Relaxed structures: Fm-3m NiO(100) on I4/mmm Ba2PbO4(001)

2 cells of NiO(100) on 2 of Ba2PbO4(001), with [011] along [1-10]; the film is strained by +4.0% and +3.8% in the plane and −1.8% along its normal. The learned potential PET-MAD placed the film on the substrate, for up to three pairs of terminations. DFT then relaxed up to 6 Å on each side of the interface, with the rest of the substrate held and the rest of the film rigid, and the same atoms of each slab alone.

The interface (12 Ba, 36 Ni, 60 O and 6 Pb atoms), relaxed in r2SCAN+rVV10:
114
Lattice="4.3103 4.3103 0 -4.3103 4.3103 0 0 0 50.4" pbc="T T F"
O -0.006 4.314 6.944
O 4.304 4.314 6.944
Ba -2.156 6.464 7.162
Ba 2.155 6.463 7.162
Pb -0.002 0.002 9.071
O -0.011 2.157 9.061
O -2.158 4.306 9.063
Pb -0.002 4.312 9.071
O 2.152 4.306 9.063
O -0.011 6.467 9.061
Ba 2.148 2.151 10.994
Ba 2.148 6.462 10.994
O -0.002 0.007 11.228
O -0.002 4.317 11.228
O -2.155 2.155 13.527
O 2.155 2.155 13.527
Ba 0 0 13.771
Ba 0 4.31 13.771
Pb -2.155 2.155 15.688
O 0 2.155 15.688
Pb 2.155 2.155 15.688
O -2.155 4.31 15.688
O 2.155 4.31 15.688
O 0 6.466 15.688
Ba 0 0 17.605
Ba 0 4.31 17.605
O -2.155 2.155 17.849
O 2.155 2.155 17.849
O 0.009 0.117 20.206
O -0.012 4.198 20.206
Ba -2.116 2.16 20.429
Ba 2.119 2.153 20.429
O 0.013 6.468 22.251
Pb -0.001 0.009 22.387
O -2.156 4.327 22.39
Pb -0.002 4.307 22.387
O 2.154 4.298 22.367
O -0.014 2.158 22.515
Ba -2.074 6.476 24.29
Ba 2.056 6.465 24.291
O 0.016 4.507 24.549
O -0.012 8.434 24.549
Ni 0.004 4.334 26.667
Ni 0.002 8.615 26.668
O -0.002 2.163 26.875
O -2.151 4.326 26.889
O 2.16 4.331 26.892
O -0.008 6.474 26.91
Ni -2.117 2.146 27.09
Ni -2.141 6.454 27.09
O 0 0.017 28.903
Ni 0.005 2.168 28.922
Ni -2.155 4.319 28.925
O 0 4.319 28.903
Ni 2.155 4.319 28.925
Ni 0.004 6.478 28.93
O -2.162 2.176 29.008
O 2.144 2.176 29.009
Ni -0.005 0.019 30.953
Ni -2.158 2.172 30.998
O -0.006 2.172 30.973
Ni 2.151 2.172 30.998
O -2.16 4.33 30.974
Ni -0.005 4.328 30.953
O 2.151 4.33 30.974
O -0.006 6.483 30.974
O -0.01 0.023 33.005
O -2.165 2.178 33.005
Ni -0.01 2.178 33.005
O 2.145 2.178 33.005
Ni -2.165 4.333 33.005
O -0.01 4.333 33.005
Ni 2.145 4.333 33.005
Ni -0.01 6.489 33.005
Ni -0.014 0.027 35.042
Ni -2.169 2.182 35.042
O -0.014 2.182 35.042
Ni 2.141 2.182 35.042
O -2.169 4.337 35.042
Ni -0.014 4.337 35.042
O 2.141 4.337 35.042
O -0.014 6.492 35.042
O -0.018 0.031 37.081
O -2.173 2.186 37.081
Ni -0.017 2.186 37.081
O 2.138 2.186 37.081
Ni -2.173 4.341 37.081
O -0.018 4.341 37.081
Ni 2.138 4.341 37.081
Ni -0.018 6.496 37.081
Ni -0.018 0.029 39.148
Ni -2.173 2.185 39.148
O -0.018 2.185 39.133
Ni 2.138 2.185 39.148
O -2.173 4.34 39.132
Ni -0.018 4.34 39.148
O 2.137 4.34 39.133
O -0.018 6.495 39.132
O -0.018 0.028 41.195
O -2.174 2.184 41.195
Ni -0.018 2.184 41.214
O 2.137 2.184 41.195
Ni -2.174 4.339 41.213
O -0.018 4.339 41.195
Ni 2.137 4.339 41.214
Ni -0.018 6.494 41.213
Ni -0.018 0.028 43.268
Ni -2.173 2.183 43.268
O -0.019 2.183 43.292
Ni 2.137 2.183 43.268
O -2.175 4.339 43.291
Ni -0.018 4.338 43.268
O 2.136 4.338 43.292
O -0.019 6.494 43.291

The strained slab of Fm-3m NiO(100) alone (36 Ni and 36 O atoms), relaxed in r2SCAN+rVV10:
72
Lattice="4.3103 4.3103 0 -4.3103 4.3103 0 0 0 30.24" pbc="T T F"
Ni -2.146 2.157 7.006
O 0.004 2.162 6.989
Ni -4.301 4.312 7.006
O -2.151 4.318 6.989
Ni 0.009 4.312 7.006
O 2.159 4.318 6.989
Ni -2.146 6.467 7.006
O 0.004 6.473 6.989
O -0.003 0.015 9.016
O -2.159 2.17 9.016
Ni 0 2.167 9.001
O 2.151 2.17 9.016
Ni -2.156 4.322 9.001
O -0.003 4.325 9.016
Ni 2.155 4.322 9.001
Ni 0 6.477 9.001
Ni -0.002 0.014 11.046
Ni -2.157 2.169 11.046
O -0.002 2.17 11.047
Ni 2.154 2.169 11.046
O -2.157 4.324 11.047
Ni -0.002 4.325 11.045
O 2.153 4.324 11.047
O -0.002 6.48 11.047
O -0.001 0.016 13.082
O -2.157 2.171 13.082
Ni -0.001 2.171 13.082
O 2.154 2.171 13.082
Ni -2.157 4.326 13.082
O -0.001 4.326 13.082
Ni 2.154 4.326 13.082
Ni -0.001 6.481 13.082
Ni -0.005 0.019 15.12
Ni -2.16 2.174 15.12
O -0.005 2.174 15.12
Ni 2.15 2.174 15.12
O -2.16 4.33 15.12
Ni -0.005 4.33 15.12
O 2.15 4.33 15.12
O -0.005 6.485 15.12
O -0.009 0.023 17.158
O -2.164 2.178 17.158
Ni -0.009 2.178 17.158
O 2.146 2.178 17.158
Ni -2.164 4.333 17.158
O -0.009 4.333 17.158
Ni 2.146 4.333 17.158
Ni -0.009 6.489 17.158
Ni -0.009 0.022 19.225
Ni -2.164 2.177 19.225
O -0.01 2.177 19.21
Ni 2.146 2.177 19.225
O -2.165 4.332 19.21
Ni -0.009 4.332 19.225
O 2.146 4.332 19.21
O -0.009 6.487 19.21
O -0.01 0.021 21.272
O -2.165 2.176 21.272
Ni -0.01 2.176 21.291
O 2.145 2.176 21.272
Ni -2.165 4.331 21.291
O -0.01 4.331 21.272
Ni 2.145 4.331 21.291
Ni -0.01 6.486 21.291
Ni -0.009 0.02 23.345
Ni -2.165 2.175 23.346
Ni 2.146 2.175 23.345
Ni -0.01 4.33 23.346
O -0.01 2.175 23.369
O -2.166 4.331 23.368
O 2.145 4.331 23.369
O -0.011 6.486 23.368
